Relaxed structures: R-3m Sr3P2O8(0001) on P3121 GaPO4(0001)

3 cells of Sr3P2O8(0001) on 4 of GaPO4(0001), with [1-100] along [2-1-10]; the film is strained by +4.2% and +4.2% in the plane and −2.1% along its normal. The learned potential PET-MAD placed the film on the substrate, for up to three pairs of terminations. DFT then relaxed up to 6 Å on each side of the interface, with the rest of the substrate held and the rest of the film rigid, and the same atoms of each slab alone.

The interface (24 Ga, 168 O, 42 P and 27 Sr atoms), relaxed in r2SCAN+rVV10:
261
Lattice="-4.8423 8.3872 0 -4.8423 -8.3872 0 0 0 53.76" pbc="T T F"
O -3.885 -2.095 6.745
O -1.464 2.099 6.745
O -6.316 2.332 6.998
O -3.895 6.525 6.998
O -4.115 -6.561 8.027
P -5.679 -6.438 8.044
O -1.693 -2.368 8.027
P -3.258 -2.245 8.044
Ga -7.645 3.088 8.013
Ga -5.223 7.281 8.013
O -6.507 -2.677 8.113
O -4.086 1.517 8.113
P -7.957 -2.513 8.204
P -5.536 1.681 8.204
O -3.637 -3.768 8.685
O -6.322 0.438 8.669
O -1.215 0.425 8.685
O -3.901 4.631 8.669
O -6.059 -5.518 9.229
O -3.638 -1.324 9.229
O -8.521 -1.362 9.306
O -6.099 2.831 9.306
Ga -5.096 -4.139 9.923
Ga -2.675 0.055 9.923
Ga -7.442 -0.014 10.014
Ga -5.021 4.179 10.014
O -6.072 -2.844 10.697
O -8.468 1.325 10.697
O -3.651 1.35 10.697
O -6.047 5.518 10.697
O -4.105 -4.752 11.402
O -1.684 -0.558 11.402
O -6.518 -0.537 11.495
O -4.097 3.657 11.495
P -3.514 -6.086 11.884
P -5.935 -1.893 11.884
P -1.093 -1.892 11.884
P -3.514 2.301 11.884
O -4.468 -1.696 12.277
O -6.889 2.497 12.277
O -2.047 2.497 12.277
O -4.468 6.691 12.277
O -4.245 -6.685 13.09
O -6.666 -2.492 13.09
O -1.823 -2.492 13.09
O -4.245 1.702 13.09
Ga -3.517 -2.295 13.723
Ga -5.938 1.898 13.723
Ga -1.096 1.898 13.723
Ga -3.517 6.092 13.723
O -4.194 -3.86 14.356
O -6.615 0.333 14.356
O -1.773 0.333 14.356
O -4.194 4.527 14.356
O -5.982 -5.366 15.169
O -8.403 -1.172 15.169
O -3.561 -1.172 15.169
O -5.982 3.021 15.169
P -5.078 -4.194 15.562
P -7.499 0 15.562
P -2.657 0 15.562
P -5.078 4.194 15.562
O -5.982 -3.021 15.954
O -8.403 1.172 15.954
O -3.561 1.172 15.954
O -5.982 5.366 15.954
O -4.194 -4.527 16.767
O -6.615 -0.333 16.767
O -1.773 -0.333 16.767
O -4.194 3.86 16.767
Ga -3.517 -6.092 17.4
Ga -5.938 -1.898 17.4
Ga -1.096 -1.898 17.4
Ga -3.517 2.295 17.4
O -4.245 -1.702 18.033
O -6.666 2.492 18.033
O -1.823 2.492 18.033
O -4.245 6.685 18.033
O -4.468 -6.691 18.846
O -6.889 -2.497 18.846
O -2.047 -2.497 18.846
O -4.468 1.696 18.846
P -3.514 -2.301 19.239
P -5.935 1.893 19.239
P -1.093 1.892 19.239
P -3.514 6.086 19.239
O -4.077 -3.67 19.631
O -6.498 0.524 19.631
O -1.656 0.524 19.631
O -4.077 4.718 19.631
O -6.089 -5.562 20.445
O -8.51 -1.369 20.445
O -3.668 -1.369 20.445
O -6.089 2.825 20.445
Ga -5.072 -4.194 21.078
Ga -7.493 0 21.078
Ga -2.65 0 21.078
Ga -5.072 4.194 21.078
O -6.089 -2.825 21.71
O -8.51 1.369 21.71
O -3.668 1.369 21.71
O -6.089 5.562 21.71
O -4.077 -4.718 22.523
O -6.499 -0.524 22.523
O -1.656 -0.524 22.523
O -4.077 3.67 22.523
P -3.554 -6.1 22.94
P -5.926 -1.896 22.925
P -1.135 -1.897 22.925
P -3.553 2.279 22.941
O -4.501 6.712 23.311
O -4.478 -1.695 23.376
O -6.941 2.465 23.414
O -2.105 2.493 23.397
O -4.328 -6.721 24.105
O -6.687 -2.519 24.105
O -1.873 -2.479 24.129
O -4.329 1.62 24.087
Ga -3.567 5.906 24.608
Ga -5.999 1.721 24.795
Ga -1.134 1.88 24.829
Ga -3.534 -2.264 24.871
O -4.189 4.307 25.182
O -4.202 -3.885 25.362
O -6.749 0.177 25.432
O -1.872 0.348 25.432
O -5.924 -5.456 26.321
O -8.389 -1.562 26.272
O -3.634 -1.127 26.319
O -5.683 2.679 26.343
P -5.032 4.061 26.451
P -5.006 -4.231 26.634
P -7.658 -0.125 26.636
P -2.565 -0.065 26.744
O -5.978 5.143 26.815
O -5.984 -3.045 26.86
O -8.639 0.92 26.989
O -3.456 1.124 27.304
O -3.906 4.027 27.632
Ga -7.481 -2.579 27.692
O -4.163 -4.478 27.831
O -6.849 -0.693 27.826
O -1.631 -0.572 27.786
Ga -3.396 2.405 28.646
Sr -4.56 -6.438 29.138
Sr -5.774 5.701 29.162
Sr -4.869 -0.556 29.282
O -7.844 -2.576 29.528
O -2.132 3.47 29.624
O -4.956 2.242 29.722
O -2.667 0.986 29.873
O -7.095 3.628 29.922
O -5.398 -2.958 30.002
O -7.186 1.106 30.05
P -6.776 -3.504 30.284
O -2.72 -1.482 30.301
O -0.475 -0.306 30.251
P -6.393 2.368 30.417
P -1.957 -0.177 30.63
O -4.899 -5.801 31.64
O -5.141 5.282 31.649
Sr -3.479 -3.427 31.732
Sr -8.166 -0.608 31.746
O -5.261 -0.429 31.687
O -7.117 -3.518 31.76
O -6.141 2.438 31.923
Sr -3.485 2.365 31.967
O -2.112 0.154 32.1
P -4.985 -5.975 33.161
P -5.129 -0.484 33.208
P -5.109 5.206 33.173
O -4.247 -7.275 33.599
O -4.343 -1.755 33.64
O -1.61 2.432 33.691
O -4.319 3.971 33.715
O -6.573 5.157 33.709
O -4.411 6.503 33.712
O -4.255 -4.735 33.781
O -6.587 -0.577 33.774
O -4.44 0.798 33.768
Sr -6.675 -3.281 34.289
Sr -1.833 -0.486 34.289
Sr -6.675 2.31 34.289
Sr -3.447 -3.28 35.756
Sr -8.289 -0.485 35.756
Sr -3.447 2.311 35.756
O -3.591 -5.985 36.323
O -5.878 -4.851 36.32
O -5.717 -1.807 36.32
O -3.591 -0.394 36.323
O -5.878 0.741 36.32
O -0.875 0.988 36.32
O -5.717 3.784 36.32
O -3.591 5.198 36.323
O -5.878 6.332 36.32
P -5.063 -6.078 36.828
P -5.063 -0.487 36.828
P -5.063 5.105 36.828
O -3.45 -3.287 38.134
O -8.292 -0.491 38.134
O -3.45 2.305 38.134
Sr -6.673 -3.28 38.245
Sr -1.831 -0.484 38.245
Sr -6.673 2.312 38.245
O -5.065 -6.08 38.356
O -5.065 -0.488 38.356
O -5.065 5.103 38.356
P -3.448 -3.283 39.662
P -8.291 -0.487 39.662
P -3.448 2.308 39.662
O -2.637 -4.513 40.17
O -4.919 -3.37 40.171
O -2.79 -1.964 40.167
O -7.479 -1.718 40.17
O -7.632 0.832 40.167
O -2.637 1.078 40.17
O -4.919 2.221 40.171
O -2.79 3.627 40.167
O -4.919 7.813 40.171
Sr -5.061 -6.077 40.735
Sr -5.061 -0.486 40.735
Sr -5.061 5.106 40.735
Sr -6.675 -3.28 42.202
Sr -1.833 -0.485 42.202
Sr -6.675 2.311 42.202
O -4.156 -4.576 42.748
O -1.97 -3.25 42.749
O -4.211 -2.019 42.749
O -6.813 -0.454 42.749
O -9.053 0.777 42.749
O -4.156 1.016 42.748
O -1.97 2.341 42.749
O -4.211 3.572 42.749
O -4.156 6.607 42.748
P -3.446 -3.282 43.234
P -8.289 -0.486 43.234
P -3.446 2.309 43.234
O -6.668 -3.287 44.578
O -1.826 -0.491 44.578
O -6.668 2.304 44.578
Sr -5.06 -6.074 44.768
O -3.446 -3.284 44.767
O -8.289 -0.488 44.767
Sr -5.06 -0.483 44.768
O -3.446 2.308 44.767
Sr -5.06 5.109 44.768
P -6.672 -3.282 46.118
P -1.83 -0.487 46.118
P -6.673 2.309 46.118
O -5.8 -4.452 46.646
O -6.1 -1.938 46.64
O -0.958 -1.657 46.646
O -3.282 -0.659 46.64
O -1.257 0.857 46.64
O -5.8 1.139 46.646
O -8.124 2.137 46.64
O -6.1 3.653 46.64
O -3.282 4.933 46.64
Sr -3.439 -3.281 47.016
Sr -8.282 -0.485 47.016
Sr -3.439 2.31 47.016

The strained slab of R-3m Sr3P2O8(0001) alone (72 O, 18 P and 27 Sr atoms), relaxed in r2SCAN+rVV10:
117
Lattice="-4.8423 8.3872 0 -4.8423 -8.3872 0 0 0 30.72" pbc="T T F"
Sr -5.062 -6.081 6.588
Sr -5.062 -0.49 6.588
Sr -5.062 5.102 6.588
O -2.395 -1.836 6.944
O -7.237 0.96 6.944
O -2.395 3.755 6.944
O -5.229 -3.095 6.966
O -7.563 -2.124 6.962
O -0.386 -0.299 6.966
O -2.721 0.672 6.962
O -5.229 2.496 6.967
O -7.563 3.467 6.962
P -6.679 -3.288 7.483
P -1.837 -0.492 7.483
P -6.679 2.304 7.483
O -5.076 -6.093 8.836
Sr -3.439 -3.274 8.845
Sr -8.282 -0.478 8.845
O -5.076 -0.501 8.836
Sr -3.439 2.318 8.845
O -5.076 5.09 8.836
O -6.691 -3.304 9.022
O -1.848 -0.508 9.022
O -6.691 2.288 9.022
P -5.068 -6.084 10.369
P -5.068 -0.492 10.369
P -5.068 5.099 10.369
O -4.362 -4.786 10.848
O -4.362 0.806 10.848
O -4.362 6.397 10.848
O -4.295 -7.341 10.856
O -4.295 -1.75 10.856
O -6.542 -0.529 10.858
O -1.699 2.267 10.858
O -4.295 3.842 10.856
O -6.542 5.062 10.858
Sr -6.681 -3.286 11.405
Sr -1.839 -0.49 11.405
Sr -6.681 2.305 11.405
Sr -3.453 -3.285 12.872
Sr -8.296 -0.489 12.872
Sr -3.453 2.306 12.872
O -3.598 -5.99 13.439
O -5.885 -4.856 13.436
O -5.724 -1.812 13.435
O -3.598 -0.398 13.439
O -5.885 0.736 13.436
O -0.881 0.984 13.435
O -5.724 3.779 13.435
O -3.598 5.193 13.439
O -5.885 6.327 13.436
P -5.069 -6.083 13.943
P -5.069 -0.491 13.943
P -5.069 5.1 13.943
O -3.456 -3.291 15.25
O -8.299 -0.496 15.25
O -3.456 2.3 15.25
Sr -6.68 -3.284 15.361
Sr -1.837 -0.489 15.361
Sr -6.68 2.307 15.361
O -5.072 -6.084 15.472
O -5.072 -0.493 15.472
O -5.072 5.099 15.472
P -3.455 -3.288 16.778
P -8.297 -0.492 16.778
P -3.455 2.304 16.778
O -2.643 -4.518 17.286
O -4.925 -3.375 17.287
O -2.796 -1.969 17.282
O -7.485 -1.722 17.286
O -7.638 0.827 17.282
O -2.643 1.073 17.286
O -4.925 2.217 17.287
O -2.796 3.623 17.282
O -4.925 7.808 17.287
Sr -5.067 -6.082 17.851
Sr -5.067 -0.49 17.851
Sr -5.067 5.101 17.851
Sr -6.682 -3.285 19.317
Sr -1.839 -0.489 19.317
Sr -6.682 2.306 19.317
O -4.162 -4.58 19.863
O -1.977 -3.255 19.865
O -4.217 -2.024 19.865
O -6.819 -0.459 19.865
O -9.06 0.772 19.865
O -4.162 1.011 19.863
O -1.977 2.337 19.865
O -4.217 3.568 19.865
O -4.162 6.603 19.863
P -3.453 -3.287 20.35
P -8.295 -0.491 20.35
P -3.453 2.305 20.35
O -6.674 -3.291 21.694
O -1.832 -0.496 21.694
O -6.674 2.3 21.694
Sr -5.066 -6.079 21.884
O -3.453 -3.288 21.883
O -8.295 -0.493 21.883
Sr -5.066 -0.487 21.884
O -3.453 2.303 21.883
Sr -5.066 5.104 21.884
P -6.679 -3.287 23.233
P -1.837 -0.491 23.233
P -6.679 2.304 23.233
O -5.807 -4.457 23.762
O -6.106 -1.943 23.756
O -0.964 -1.661 23.762
O -3.288 -0.663 23.755
O -1.264 0.853 23.756
O -5.807 1.134 23.762
O -8.13 2.132 23.755
O -6.106 3.648 23.756
O -3.288 4.928 23.755
Sr -3.446 -3.285 24.132
Sr -8.288 -0.49 24.132
Sr -3.446 2.306 24.132
